Relaxed structures: Rh3Ni on amorphous ZrO2

The learned potential PET-MAD made the oxide and the electrode by melting and quenching. DFT then relaxed the atoms toward forces of 0.1 eV/Å.

A periodic stack of oxide and electrode (Ni23O84Rh70Zr42), relaxed in r2SCAN:
219
Lattice="10.5 0 0 0 10.5 0 0 0 26.0953" pbc="T T T"
Zr 3.317 2.491 0.021
Zr 1.038 5.847 0.215
Zr 9.303 9.229 0.709
Zr 9.934 2.279 0.809
O 7.901 7.571 0.798
Zr 6.691 0.991 0.901
O 0.418 4.116 1.049
O 3.435 0.376 1.145
O 5.165 2.653 1.142
O 0.198 7.612 1.053
O 0.167 0.303 1.225
O 4.939 8.002 1.205
O 7.895 2.76 1.358
O 7.59 9.819 1.749
Zr 6.634 4.373 1.806
O 4.74 5.449 1.779
O 2.534 2.614 1.97
O 2.014 5.902 2.099
O 2.494 8.645 2.073
Zr 1.85 0.041 2.403
Zr 7.02 7.953 2.58
Zr 3.757 7.071 2.692
O 5.8 0.816 2.864
O 10.297 2.445 2.886
O 7.507 5.865 2.884
Zr 1.277 3.97 3.08
Zr 0.691 7.427 3.058
Zr 4.301 2.351 3.172
O 9.043 7.907 3.246
O 10.435 5.509 3.549
O 5.946 3.644 3.635
O 0.549 9.459 3.609
O 5.338 7.55 3.835
O 8.539 0.597 3.992
O 2.926 0.83 3.958
O 3.18 3.928 4.107
O 2.406 7.213 4.285
Zr 8.77 5.989 4.622
Zr 6.553 0.469 4.689
O 7.318 8.935 4.708
Zr 9.579 2.212 4.854
Zr 9.448 9.441 4.885
O 0.909 3.139 5.021
O 8.564 4.043 5.024
O 4.95 1.865 5.167
O 10.301 7.421 5.378
O 6.81 5.904 5.561
Zr 6.36 3.818 5.656
O 7.469 1.955 5.829
O 5.168 9.79 5.771
Zr 3.463 0.366 5.888
O 10.239 0.581 5.907
Zr 5.894 7.729 5.919
O 2.066 9.442 6.039
Zr 2.69 3.719 6.091
O 1.634 5.38 6.345
Zr 2.036 7.396 6.283
O 4.046 7.24 6.557
O 4.629 4.228 6.656
O 2.789 1.899 6.973
Rh 9.326 7.79 7.219
Rh 0.552 9.88 7.441
Ni 7.336 1.465 7.611
Ni 0.667 5.118 7.881
Rh 6.945 8.269 8.341
Ni 8.777 5.632 8.359
Rh 8.739 10.067 8.417
Rh 7.208 3.771 8.571
Rh 4.441 7.409 8.62
Ni 9.682 3.408 8.712
Rh 4.616 4.415 8.797
Rh 0.85 7.463 8.805
Ni 2.591 9.233 8.775
Rh 5.197 10.062 8.779
Rh 2.992 1.214 8.923
Rh 0.234 1.261 9.14
Rh 5.508 2.007 9.217
Ni 2.519 5.757 9.222
Rh 1.785 3.429 9.457
Rh 6.685 6.102 9.654
Rh 8.181 1.72 9.828
Rh 9.035 7.641 9.834
Rh 0.071 5.234 10.185
Rh 0.284 9.487 10.342
Ni 8.395 4.35 10.659
Rh 5.765 8.329 10.74
Rh 2.437 7.762 10.773
Rh 7.907 9.841 10.787
Rh 3.606 9.924 10.848
Rh 4.321 6.074 10.854
Rh 6.013 3.978 11.04
Rh 3.78 2.675 11.107
Ni 10.363 2.805 11.104
Rh 1.675 1.185 11.219
Rh 5.77 0.655 11.314
Ni 2.11 4.907 11.576
Ni 8.175 6.422 11.826
Rh 0.388 6.87 11.982
Ni 9.826 0.574 12.068
Rh 8.114 2.445 12.273
Rh 9.197 8.655 12.529
Ni 9.74 4.423 12.674
Rh 1.522 9.569 12.669
Rh 5.883 6.678 12.771
Rh 3.578 0.766 13.047
Rh 4.257 4.542 12.951
Rh 1.923 2.995 13.127
Rh 3.052 6.86 13.117
Rh 5.286 9.2 13.081
Rh 5.632 2.421 13.159
Rh 7.507 0.142 13.314
Rh 7.285 4.603 13.378
Ni 10.097 2.177 13.824
Ni 1.097 5.26 13.901
Rh 9.269 6.47 14.023
Rh 7.341 8.175 14.335
Rh 0.911 7.764 14.394
Rh 9.89 10.096 14.514
Rh 3.25 9.072 14.636
Rh 1.627 0.857 14.726
Ni 5.452 0.542 14.801
Rh 7.517 2.252 14.942
Rh 3.708 2.431 15.021
Rh 3.132 4.922 15.216
Rh 4.96 6.781 15.175
Rh 9.297 4.076 15.257
Rh 5.661 4.159 15.431
Rh 7.458 5.916 15.626
Rh 1.203 3.297 15.711
Ni 5.581 9.04 15.908
Rh 7.693 10.349 15.992
Ni 9.582 1.566 16.18
Ni 0.18 5.905 16.166
Rh 9.325 8.084 16.156
Rh 1.233 9.38 16.291
Rh 2.443 7.089 16.353
Rh 3.641 0.183 16.715
Rh 5.636 1.967 16.789
Rh 7.635 3.55 17.227
Ni 6.33 7.114 17.288
Rh 1.236 1.27 17.386
Rh 4.325 5.463 17.409
Rh 3.308 2.725 17.554
Rh 1.795 4.922 17.748
Rh 4.178 8.191 17.688
Rh 10.168 3.476 17.784
Rh 8.655 6.111 17.815
Ni 5.807 10.269 17.895
Ni 0.439 7.582 18.041
Rh 10.039 10.007 18.003
Ni 8.044 1.001 18.087
Rh 7.79 8.824 18.196
Ni 2.217 9.441 18.429
O 6.603 3.537 19.034
O 4.549 5.4 19.466
O 5.435 0.355 19.631
O 3.33 2.178 19.736
O 8.31 5.525 19.801
Zr 6.411 6.427 19.837
O 1.862 5.008 19.876
O 0.905 7.465 19.936
O 8.061 1.435 19.97
Zr 10.37 5.72 20.05
O 10.216 3.53 20.072
O 7.018 8.359 20.067
Zr 4.924 3.432 20.166
Zr 3.066 6.787 20.225
O 2.76 9.044 20.31
Zr 8.138 3.38 20.436
Zr 0.556 9.551 20.451
Zr 3.691 0.283 20.653
O 1.288 0.908 20.849
Zr 1.644 2.962 20.824
Zr 7.096 10.31 20.764
O 9.128 9.533 21.015
O 4.947 7.188 21.137
O 6.396 4.683 21.29
O 3.441 3.956 21.573
O 5.7 2.289 21.821
O 10.012 5.835 21.974
O 5.332 9.938 22.05
O 2.663 6.592 22.238
O 3.22 1.007 22.479
O 8.562 3.144 22.456
O 0.674 8.806 22.538
O 7.626 0.199 22.833
O 1.166 3.45 22.766
Zr 5.44 7.947 22.927
O 7.503 7.916 23.045
Zr 9.139 9.239 23.022
Zr 6.151 4.05 23.244
Zr 2.891 4.613 23.405
O 10.145 0.516 23.587
Zr 5.13 1.049 23.565
Zr 9.822 4.698 23.603
O 7.742 5.214 23.703
O 4.796 5.595 23.673
Zr 1.973 7.794 23.759
O 3.784 8.761 23.765
Zr 1.659 0.724 23.953
Zr 8.529 1.721 23.973
O 4.245 3.061 24.062
O 1.271 5.788 24.191
O 6.614 2.318 24.406
O 3.578 0.8 24.879
O 5.787 7.54 24.93
O 9.223 8.542 24.934
O 9.571 3.107 24.976
Zr 7.802 6.84 25.02
O 1.738 9.529 25.01
O 9.626 5.849 25.307
O 1.415 2.004 25.475
O 5.718 10.451 25.529
O 3.027 4.581 25.684
O 2.872 7.244 25.678
O 8.547 0.75 25.913
Zr 4.67 6.089 25.908
O 6.56 5.24 26.034
Zr 3.823 9.34 25.973

A periodic stack of oxide and electrode (Ni23O84Rh70Zr42), relaxed in r2SCAN:
219
Lattice="10.5 0 0 0 10.5 0 0 0 26.6926" pbc="T T T"
Zr 7.109 1.07 0.061
O 8.267 9.865 0.116
Zr 2.095 3.211 0.392
Zr 9.428 3.266 0.568
O 2.723 1.287 0.775
O 0.577 4.712 0.965
O 5.352 1.283 1.192
O 3.216 6.613 1.256
O 0.439 7.332 1.292
O 7.828 2.463 1.546
O 8.573 4.98 1.484
Zr 9.334 8.833 1.464
O 0.351 2.225 1.566
Zr 2.264 8.548 1.688
O 3.44 3.541 1.947
O 5.969 5.08 1.885
O 0.649 9.779 2.018
O 3.652 9.912 2.378
Zr 3.898 1.54 2.592
O 8.773 10.45 2.633
Zr 4.075 5.446 2.676
Zr 0.071 5.809 2.729
O 8.57 7.497 2.741
Zr 0.082 0.944 3.148
Zr 7.416 4.277 3.077
O 6.304 9.422 3.259
O 1.835 5.096 3.62
O 2.651 7.829 3.553
O 2.113 1.321 3.734
O 5.068 6.995 3.698
O 6.33 2.778 3.847
Zr 7.217 0.728 3.947
O 9.39 4.685 3.922
O 8.982 1.96 4.138
Zr 4.384 9.075 4.109
Zr 7.292 7.952 4.229
O 4.895 0.791 4.33
O 0.098 7.083 4.404
O 4.306 4.414 4.548
O 7.154 5.756 4.637
O 8.065 9.742 5.068
O 0.19 0.106 5.171
Zr 2.234 4.237 5.424
Zr 1.812 7.494 5.42
O 2.891 9.469 5.462
O 0.768 2.767 5.658
Zr 9.296 5.708 5.735
Zr 5.249 6.093 5.748
O 5.672 8.153 5.715
Zr 2.069 0.858 5.835
Zr 5.352 2.681 5.756
O 7.09 1.648 6.046
O 3.232 6.197 6.039
O 8.512 7.53 6.039
Zr 9.281 2.245 6.125
O 3.299 2.523 6.096
O 0.802 5.511 6.292
Zr 9.57 9.315 6.448
O 8.595 4.04 6.58
O 5.673 4.39 6.788
O 0.849 8.435 6.905
O 9.107 0.586 7.305
Rh 6.897 7.839 7.425
Rh 4.104 0.658 7.987
Ni 0.498 5.428 8.155
Ni 1.665 9.726 8.17
Ni 0.103 1.02 8.339
Rh 6.489 1.664 8.342
Ni 6.173 4.242 8.575
Rh 8.687 4.311 8.663
Ni 8.181 10.264 8.697
Rh 5.788 9.658 8.903
Ni 3.588 8.549 9.066
Rh 1.31 7.454 9.288
Rh 8.359 7.525 9.333
Rh 2.233 1.287 9.4
Rh 0.534 3.262 9.394
Ni 8.714 1.975 9.546
Rh 5.662 7.133 9.507
Rh 4.357 2.616 9.801
Rh 10.178 9.339 9.813
Rh 2.193 4.977 10.178
Rh 10.001 5.843 10.28
Rh 4.813 5.076 10.51
Ni 7.443 5.547 10.561
Rh 6.82 3.21 10.676
Rh 2.044 9.53 10.822
Rh 6 0.798 10.877
Rh 0.2 1.212 10.942
Rh 7.865 9.407 10.918
Rh 2.983 7.098 11.197
Rh 4.79 9.007 11.161
Rh 9.305 3.64 11.296
Ni 3.638 0.804 11.506
Rh 2.177 2.749 11.675
Rh 0.394 7.687 11.815
Rh 8.289 1.224 11.892
Rh 6.716 7.431 11.91
Rh 4.949 2.796 12.442
Rh 0.682 5.145 12.474
Ni 10.028 9.961 12.452
Rh 3.315 4.922 12.647
Rh 5.954 5.16 12.908
Rh 8.584 5.588 12.955
Rh 1.663 0.39 13.075
Ni 10.252 2.326 13.164
Rh 4.457 7.37 13.195
Rh 6.743 9.9 13.229
Rh 8.789 8.177 13.286
Rh 7.7 3.133 13.417
Rh 4.186 10.006 13.478
Rh 2.126 8.339 13.551
Ni 1.585 3.549 14.001
Rh 3.356 1.927 14.235
Rh 8.799 0.694 14.36
Rh 0.153 6.778 14.427
Rh 5.969 1.497 14.528
Rh 6.658 7.251 14.451
Ni 2.318 5.635 14.817
Rh 4.603 4.196 14.94
Rh 9.846 4.2 14.902
Rh 0.173 9.434 14.987
Rh 7.099 4.827 15.236
Rh 0.829 1.539 15.31
Rh 4.371 6.765 15.615
Rh 5.318 9.435 15.647
Rh 2.745 10.221 15.589
Rh 8.072 9.091 15.671
Ni 8.221 2.482 15.857
Ni 8.692 6.582 15.923
Rh 1.95 7.781 16.161
Rh 2.387 3.585 16.323
Rh 4.372 1.841 16.539
Rh 0.433 5.605 16.846
Rh 6.772 0.626 16.916
Rh 9.555 0.354 16.961
Ni 6.285 3.273 16.988
Rh 6.474 7.551 17.028
Rh 10.418 2.862 17.311
Ni 5.419 5.387 17.304
Rh 10.063 8.135 17.273
Rh 8.481 4.55 17.385
Ni 2.939 5.709 17.388
Rh 4.087 7.796 17.88
Rh 1.432 9.867 17.854
Rh 2.256 1.747 18.046
Rh 4.118 10.37 18.034
Ni 7.913 9.296 18.134
Rh 8.208 2.169 18.422
Ni 4.011 3.694 18.357
Ni 1.584 4.125 18.536
Rh 8.249 6.684 18.494
Ni 1.653 7.477 18.555
Ni 5.612 1.797 18.678
Rh 0.006 1.008 19.223
O 4.495 8.948 19.496
O 7.974 8.427 19.835
Zr 10.045 8.303 20.123
O 4.152 4.392 20.234
O 8.639 3.214 20.302
O 1.507 4.59 20.311
O 5.979 2.356 20.356
Zr 2.979 6.034 20.448
O 1.689 7.884 20.511
Zr 2.888 9.687 20.638
Zr 6.134 8.602 20.755
O 9.959 10.255 20.805
O 9.672 6.255 20.918
Zr 10.19 4.284 21.006
Zr 4.104 2.596 21.078
O 2.574 1.19 21.211
O 4.532 7.117 21.393
Zr 7.175 3.131 21.779
O 4.614 9.907 21.766
O 7.128 10.097 21.79
O 7.018 7.089 21.887
O 2.219 5.933 22.459
O 1.83 9.633 22.528
O 9.742 8.322 22.61
O 5.48 2.008 22.708
O 0.621 3.362 22.702
O 8.74 4.412 22.679
O 5.983 4.51 22.749
Zr 9.045 10.354 22.673
O 8.25 1.862 22.915
Zr 8.711 6.501 22.859
O 3.209 3.069 22.98
Zr 1.969 1.092 23.171
Zr 5.352 6.59 23.168
Zr 5.784 0.009 23.366
Zr 1.405 7.777 23.428
O 0.014 0.943 23.683
Zr 2.059 4.522 23.927
O 0.096 5.989 23.915
O 5.688 8.505 23.925
Zr 9.581 2.97 24.121
O 3.279 7.686 24.109
O 7.735 9.983 24.25
O 3.455 0.461 24.369
Zr 5.06 3.323 24.388
O 4.24 5.341 24.42
O 7.391 6.557 24.427
O 5.743 1.391 25.178
O 0.706 8.05 25.26
O 0.772 3.168 25.355
Zr 7.132 8.493 25.541
O 3.401 3.198 25.582
O 6.415 3.976 25.723
O 9.098 4.68 25.668
O 2.035 5.61 25.724
O 8.695 2.04 25.775
Zr 3.686 6.925 25.91
Zr 0.04 6.282 26.036
Zr 4.077 0.273 26.306
O 5.71 6.94 26.337
O 5.816 9.731 26.412
Zr 7.198 5.525 26.569
O 8.619 7.299 26.584
O 3.185 8.895 26.592

A periodic stack of oxide and electrode (Ni23O84Rh70Zr42), relaxed in r2SCAN:
219
Lattice="10.5 0 0 0 10.5 0 0 0 26.3149" pbc="T T T"
Zr 7.409 9.57 0.046
O 2.841 2.272 0.079
O 5.461 5.566 0.147
Zr 7.51 2.249 0.24
O 9.497 3.248 0.239
Zr 3.77 4.272 0.167
O 1.431 8.311 0.485
O 0.757 0.832 0.694
O 8.624 0.649 0.856
O 9.354 8.816 0.91
O 2.679 5.85 0.995
O 6.147 0.494 1.061
O 7.741 6.201 1.139
O 3.299 10.266 1.243
O 0.086 5.852 1.591
O 1.306 3.403 1.725
Zr 5.758 6.804 1.784
O 6.802 8.613 1.826
O 7.433 3.176 2.05
O 4.294 8.108 2.055
Zr 2.297 1.557 2.16
Zr 9.71 3.792 2.236
O 4.075 4.126 2.307
Zr 9.136 7.108 2.321
Zr 2.32 8.615 2.315
Zr 9.86 10.436 2.363
O 4.321 1.545 2.483
Zr 5.256 9.996 2.761
Zr 2.201 5.005 2.909
O 1.365 10.437 2.984
O 9.982 1.958 3.13
Zr 5.69 2.909 3.089
O 0.063 8.458 3.184
O 8.703 5.169 3.272
O 6.074 6.226 3.598
O 2.222 6.928 3.561
O 6.389 1.045 3.785
O 3.546 9.699 3.88
O 0.441 4.319 4.054
O 8.811 10.154 4.076
O 2.261 2.064 4.237
O 8.614 7.324 4.371
O 6.097 9.092 4.483
O 2.952 4.846 4.903
O 5.558 3.393 4.992
Zr 0.217 2.383 5.107
Zr 2.431 0.077 5.243
Zr 9.34 5.364 5.16
Zr 10.039 8.738 5.244
Zr 7.257 0.035 5.304
Zr 6.484 7.236 5.271
O 0.341 0.4 5.529
O 4.473 7.19 5.59
O 9.001 3.353 5.69
Zr 2.508 6.746 5.667
O 1.671 8.704 5.716
O 0.252 6.697 5.765
Zr 3.548 3.178 5.997
O 7.418 5.455 5.987
O 3.876 1.113 6.185
O 8.152 8.882 6.253
O 1.578 2.979 6.517
O 7.263 1.478 6.712
Zr 6.961 3.472 6.697
Ni 4.437 7.804 7.337
O 4.986 3.452 7.461
Rh 10.465 6.747 7.923
Rh 1.865 8.703 7.919
Rh 3.911 10.494 7.92
Rh 7.927 5.597 8.086
Ni 8.333 8.565 8.072
Ni 1.726 3.302 8.327
Ni 10.078 4.33 8.397
Rh 4.918 5.375 8.398
Ni 2.446 6.231 8.434
Rh 8.018 0.821 8.612
Ni 10.251 1.926 8.623
Ni 6.349 7.29 8.763
Rh 6.064 9.64 8.754
Ni 4.207 2.369 8.852
Rh 10.254 9.924 9.03
Rh 1.907 0.851 9.23
Rh 8.219 3.266 9.522
Rh 3.968 8.027 9.557
Rh 3.144 4.399 10.011
Rh 9.328 7.686 10.047
Rh 0.463 5.68 10.145
Rh 6.008 1.173 10.339
Rh 5.731 3.732 10.408
Rh 7.497 5.899 10.488
Rh 1.73 8.907 10.48
Ni 3.93 10.353 10.463
Rh 0.787 3.093 10.599
Rh 7.864 9.861 10.746
Ni 9.506 1.181 10.774
Ni 5.053 6.092 10.78
Ni 6.041 8.315 10.955
Rh 3.264 2.153 11.114
Rh 2.616 6.488 11.188
Ni 10.122 9.455 11.698
Rh 1.324 0.715 11.819
Rh 9.218 4.514 11.763
Rh 7.668 2.379 11.954
Rh 0.459 7.262 12.25
Rh 3.797 8.518 12.209
Rh 8.203 7.61 12.351
Ni 6.643 4.736 12.505
Rh 5.238 2.393 12.674
Rh 1.249 4.696 12.661
Rh 6.035 10.146 12.702
Rh 4.051 4.759 12.784
Rh 10.15 2.366 12.888
Rh 3.617 0.361 13.014
Rh 5.721 7.061 12.965
Rh 8.687 0.221 13.182
Rh 2.369 2.477 13.607
Rh 1.625 9.216 13.573
Rh 2.586 6.822 13.802
Rh 9.624 5.943 13.867
Ni 9.773 8.612 14.028
Rh 8.314 3.696 14.157
Ni 7.018 1.492 14.424
Ni 7.329 8.786 14.401
Rh 7.25 6.043 14.623
Rh 5.788 3.813 14.697
Rh 4.727 8.784 14.671
Rh 0.544 0.799 14.757
Rh 0.418 3.657 15.026
Ni 2.773 4.484 15.009
Rh 4.548 1.525 15.136
Rh 4.622 6.094 15.16
Rh 0.866 6.189 15.554
Rh 2.779 10.185 15.732
Rh 8.911 10.119 15.874
Ni 0.649 8.854 16.039
Rh 8.985 2.224 16.117
Rh 8.959 7.479 16.093
Rh 6.297 10.273 16.174
Rh 2.201 2.208 16.333
Rh 9.1 4.938 16.426
Rh 2.791 7.561 16.352
Rh 6.366 7.569 16.491
Rh 6.46 2.288 16.782
Rh 4.322 3.679 16.806
Ni 6.63 4.947 16.846
Rh 2.216 5.049 17.363
Rh 0.261 0.766 17.459
Rh 4.494 8.991 17.494
Rh 4.244 1.161 17.643
Rh 0.293 3.34 17.618
Rh 4.615 6.084 17.78
Ni 0.127 6.741 17.822
Ni 2.092 9.589 17.943
Rh 8.167 0.785 18.072
Rh 9.541 8.983 18.172
Rh 8.111 3.484 18.286
Rh 7.997 6.645 18.312
Ni 6.896 9.081 18.32
O 1.508 6.208 19.133
O 4.332 4.946 19.612
O 4.584 1.527 19.697
O 2.406 9.643 19.772
O 7.039 3.689 20.039
Zr 4.528 9.976 19.956
O 10.123 8.471 20.132
O 6.611 9.775 20.064
Zr 3.326 6.615 20.189
Zr 0.603 10.3 20.352
Zr 5.033 3.296 20.527
O 9.636 4.671 20.634
Zr 0.218 6.493 20.692
O 6.978 6.613 20.824
O 4.647 7.984 20.772
Zr 8.087 8.613 20.777
O 1.227 1.694 21.035
Zr 7.787 4.874 21.513
O 1.85 7.448 21.533
Zr 0.248 3.264 21.695
O 9.125 10.327 21.657
O 1.325 4.954 21.822
O 4.054 10.442 21.994
O 3.703 2.904 22.118
O 3.985 5.798 22.081
O 9.243 7.049 22.053
O 1.391 9.983 22.226
O 6.104 3.978 22.278
Zr 5.587 6.996 22.417
O 6.582 1.251 22.575
O 9.009 2.867 22.569
O 6.991 8.732 22.679
Zr 2.57 1.131 22.788
Zr 8.571 0.945 23.235
Zr 2.301 8.386 23.302
Zr 2.699 4.666 23.354
O 7.221 6.038 23.448
O 4.379 8.264 23.444
Zr 5.525 10.087 23.435
O 1.448 2.846 23.499
Zr 5.746 2.805 23.892
Zr 8.845 7.671 23.948
O 4.329 1.263 24.177
O 2.36 6.526 24.27
O 0.438 8.109 24.381
O 4.316 4.21 24.471
O 2.189 10.211 24.547
O 10.266 1.227 24.584
O 8.901 9.641 24.601
O 7.151 0.984 24.899
O 7.321 3.669 24.955
O 9.501 6.112 25.174
O 7.311 7.72 25.348
O 1.724 4.453 25.407
O 5.412 9.651 25.397
Zr 0.337 9.886 25.525
Zr 7.388 5.626 25.558
Zr 0.781 2.608 25.746
Zr 1.03 6.453 25.932
Zr 4.417 0.788 26.242
O 5.394 2.679 26.287

A periodic stack of oxide and electrode (Ni23O84Rh70Zr42), relaxed in r2SCAN:
219
Lattice="10.5 0 0 0 10.5 0 0 0 26.0112" pbc="T T T"
O 2.038 5.759 0.027
O 5.873 3.694 0.114
Zr 7.535 5.08 0.079
Zr 6.999 8.505 0.08
O 8.477 2.849 0.293
Zr 6.686 1.708 0.379
O 7.795 10.351 0.412
Zr 4.055 5.674 0.481
O 10.229 1.104 1.115
O 8.217 7.092 1.174
O 0.419 3.596 1.346
O 3.63 7.625 1.256
O 10.371 8.869 1.35
O 2.447 10.357 1.323
O 5.1 1.258 1.618
O 3.252 4.008 1.751
O 0.291 6.391 1.93
O 5.936 8.802 1.924
O 8.003 4.48 2.076
O 5.393 5.891 2.104
Zr 9.197 2.732 2.343
O 7.476 1.664 2.418
Zr 0.859 10.448 2.462
Zr 1.46 4.847 2.57
Zr 3.861 2.25 2.778
Zr 9.359 7.586 2.895
Zr 4.571 7.627 3.104
Zr 6.647 10.37 3.073
O 8.433 9.429 3.281
Zr 6.641 4.954 3.432
O 2.179 1.3 3.525
O 2.804 6.269 3.593
O 10.08 1.28 3.72
O 5.177 3.496 3.826
O 10.354 3.879 3.753
O 7.905 6.493 4.035
O 0.376 9.034 3.977
O 5.007 0.922 4.219
O 2.422 3.709 4.334
O 3.246 8.767 4.334
O 5.861 8.866 4.422
O -0.001 6.475 4.549
O 5.336 6.197 4.712
O 7.692 3.716 4.809
Zr 0.916 2.355 4.93
O 7.619 0.788 4.997
Zr 1.66 7.611 5.032
Zr 9.329 10.25 5.111
Zr 3.766 4.901 5.266
Zr 6.18 2.233 5.4
Zr 9.331 4.992 5.431
Zr 6.805 7.393 5.808
O 8.382 8.631 5.804
Zr 4.465 9.838 5.771
O 0.539 0.667 6.082
O 2.644 6.248 6.213
O 4.848 3.545 6.345
O 0.024 3.615 6.28
O 7.817 5.806 6.555
O 5.509 0.805 6.72
O 5.197 8.193 6.706
Ni 0.959 9.399 6.968
Rh 9.128 8.569 7.66
Ni 4.023 3.391 7.98
Rh 0.669 7.133 8.008
Rh 1.376 1.145 8.092
Rh 0.037 4.564 8.105
Rh 2.59 5.333 8.054
Rh 3.22 9.814 8.133
Ni 8.256 6.273 8.281
Ni 7.831 3.905 8.591
Rh 5.625 0.231 8.725
Ni 7.796 1.401 8.665
Rh 5.589 7.973 8.658
Rh 5.78 5.416 8.988
Rh 9.746 0.007 9.188
Ni 1.83 3.256 9.293
Rh 3.14 7.435 9.302
Ni 1.238 9.122 9.35
Rh 5.835 2.798 9.437
Rh 9.74 2.518 9.485
Ni 7.662 9.378 9.513
Rh 3.561 1.501 9.633
Rh 9.718 7.71 10.065
Rh 1.149 5.813 10.183
Rh 3.804 4.412 10.322
Rh 9.132 5.041 10.268
Rh 7.257 6.994 10.503
Rh 1.153 0.947 10.651
Rh 3.235 9.636 10.76
Rh 6.884 1.058 10.925
Rh 5.712 9.186 10.928
Ni 4.792 6.678 11.043
Ni 0.529 3.668 11.262
Rh 6.443 4.44 11.284
Rh 9.142 0.304 11.714
Ni 2.622 7.406 11.741
Rh 0.669 9.1 11.718
Rh 2.732 2.57 11.897
Rh 8.61 2.981 11.907
Ni 4.659 0.858 11.982
Rh 2.29 5.036 12.395
Rh 8.765 8.313 12.495
Rh 8.387 5.657 12.568
Rh 0.289 6.694 12.552
Ni 4.429 3.96 12.868
Rh 6.34 7.471 12.93
Rh 2.37 0.214 12.957
Rh 0.318 1.917 13.004
Rh 6.32 2.379 13.117
Rh 4.313 8.94 13.093
Rh 6.774 10.05 13.134
Ni 10.378 4.401 13.414
Ni 6.231 5.063 13.696
Rh 4.106 6.405 13.667
Rh 1.874 8.324 13.907
Rh 10.38 10.033 14.033
Rh 8.494 1.286 14.086
Ni 4.026 1.904 14.194
Ni 1.957 3.353 14.187
Rh 8.169 3.819 14.48
Rh 1.499 5.901 14.745
Rh 7.794 6.668 14.834
Ni 10.047 7.662 14.805
Ni 3.699 10.063 15.088
Rh 6.103 0.619 15.329
Rh 1.788 1.097 15.287
Rh 3.61 4.503 15.402
Ni 5.801 8.468 15.368
Rh 10.358 2.859 15.455
Rh 8.215 9.412 15.462
Rh 5.828 3.288 15.583
Ni 9.786 5.318 15.591
Rh 3.377 7.629 15.867
Rh 5.631 5.954 16.037
Rh 1.056 9.085 16.261
Rh 8.171 2.056 16.539
Rh 10.193 0.646 16.628
Rh 4.176 1.587 16.786
Rh 2.065 3.05 16.964
Rh 7.724 4.71 16.965
Rh 2.06 5.543 17.193
Rh 7.67 7.497 17.205
Rh 10.321 6.943 17.276
Rh 4.329 9.483 17.378
Rh 6.865 9.981 17.629
Rh 10.252 4.184 17.701
Rh 2.118 0.409 17.758
Rh 4.435 4.199 17.758
Ni 9.326 9.252 17.819
Rh 6.303 2.312 17.972
Rh 4.508 6.913 18.066
Rh 2.123 7.873 18.187
Ni 8.761 5.934 18.879
O 0.116 3.004 19.452
O 10.033 10.003 19.478
Zr 6.733 7.799 19.644
O 2.801 0.887 19.67
O 6.02 9.854 19.706
O 7.262 2.124 19.763
O 4.828 3.939 19.942
O 7.16 5.851 19.886
O 1.74 6.667 20.026
O 4.667 7.58 20.026
Zr 7.932 0.205 20.109
Zr 0.64 1.222 20.108
O 2.441 4.171 20.386
Zr 0.527 4.806 20.413
Zr 0.198 8.138 20.36
Zr 6.873 3.978 20.543
O 9.72 6.367 20.521
Zr 3.958 9.631 20.511
Zr 3.76 5.768 20.604
Zr 3.603 2.497 20.841
O 8.255 8.642 20.773
O 2.112 9.07 21.17
O 9.386 1.175 21.265
O 8.591 3.93 21.636
O 4.338 0.769 21.772
O 1.691 1.77 21.782
O 5.398 5.642 21.971
O 7.134 0.085 22.131
O 6.265 2.84 22.163
O 4.72 8.741 22.318
O 0.629 4.713 22.415
O 2.992 6.516 22.41
O 10.492 8.585 22.358
O 3.542 3.4 22.688
Zr 8.234 1.922 22.814
O 8.117 6.826 22.915
Zr 8.446 8.844 22.905
Zr 9.145 5.18 23.186
Zr 1.992 8.322 23.16
Zr 5.209 6.991 23.475
Zr 5.357 10.463 23.498
Zr 2.443 1.643 23.671
O 9.034 0.159 23.873
O 9.525 3.03 23.852
Zr 5.405 3.445 23.898
Zr 2.167 5.162 23.851
O 3.004 10.095 23.889
O 0.793 6.669 23.964
O 6.608 8.693 23.974
O 7.262 4.532 24.109
O 6.764 1.595 24.337
O 4.34 1.728 24.445
O 4.227 5.112 24.494
O 3.551 7.604 24.577
O 1.775 3.356 24.696
O 0.845 1.013 24.821
O 9.039 8.304 25.036
O 1.197 8.806 25.193
O 9.476 5.351 25.341
O 6.04 6.61 25.547
O 5.158 9.845 25.541
Zr 0.019 2.736 25.55
Zr 9.95 10.106 25.58
Zr 0.136 7.042 25.94
Zr 3.291 9.223 25.93
